Relaxed structures: CdSnPAs

In CdSnPAs, a fraction x of the Sn atoms was replaced by Ge. Every composition used one cell of 8 atoms with 2 of these sites, and the atoms and the lattice relaxed.

CdSnPAs (I212121), relaxed in PBEsol:
{"group": "I2_12_12_1", "cell": {"a": 5.954, "b": 6.022, "c": 11.8}, "sites": [["As", "4a", 0.2443, 0, 0.75], ["Cd", "4c", 0, 0.25, 0.6153], ["P", "4b", 0.25, 0.4905, 0], ["Sn", "4c", 0, 0.25, 0.1238]]}

Cd2SnGeP2As2 (C2), relaxed in PBEsol:
{"group": "C2", "cell": {"a": 8.324, "b": 11.462, "c": 5.862, "beta": 134.5}, "sites": [["As", "4c", 0.2345, 0.0059, 0.9771], ["Cd", "2a", 0, 0.8641, 0], ["Cd", "2b", 0, 0.6332, 0.5], ["Ge", "2b", 0, 0.1278, 0.5], ["P", "4c", 0.2283, 0.2446, 0.4916], ["Sn", "2a", 0, 0.3739, 0]]}

Cd2SnGeP2As2 (C2), relaxed in HSE06:
{"group": "C2", "cell": {"a": 8.396, "b": 11.468, "c": 5.914, "beta": 134.57}, "sites": [["As", "4c", 0.235, 0.0057, 0.9718], ["Cd", "2a", 0, 0.8655, 0], ["Cd", "2b", 0, 0.632, 0.5], ["Ge", "2b", 0, 0.1283, 0.5], ["P", "4c", 0.2247, 0.2447, 0.488], ["Sn", "2a", 0, 0.3732, 0]]}

CdGePAs (I212121), relaxed in r2SCAN:
{"group": "I2_12_12_1", "cell": {"a": 5.824, "b": 5.905, "c": 11.076}, "sites": [["As", "4a", 0.2252, 0, 0.25], ["Cd", "4c", 0, 0.25, 0.6163], ["Ge", "4c", 0, 0.25, 0.122], ["P", "4b", 0.25, 0.4632, 0]]}

CdGePAs (I212121), relaxed in HSE06:
{"group": "I2_12_12_1", "cell": {"a": 5.828, "b": 5.907, "c": 11.091}, "sites": [["As", "4a", 0.2243, 0, 0.25], ["Cd", "4c", 0, 0.25, 0.6168], ["Ge", "4c", 0, 0.25, 0.1218], ["P", "4b", 0.25, 0.463, 0]]}
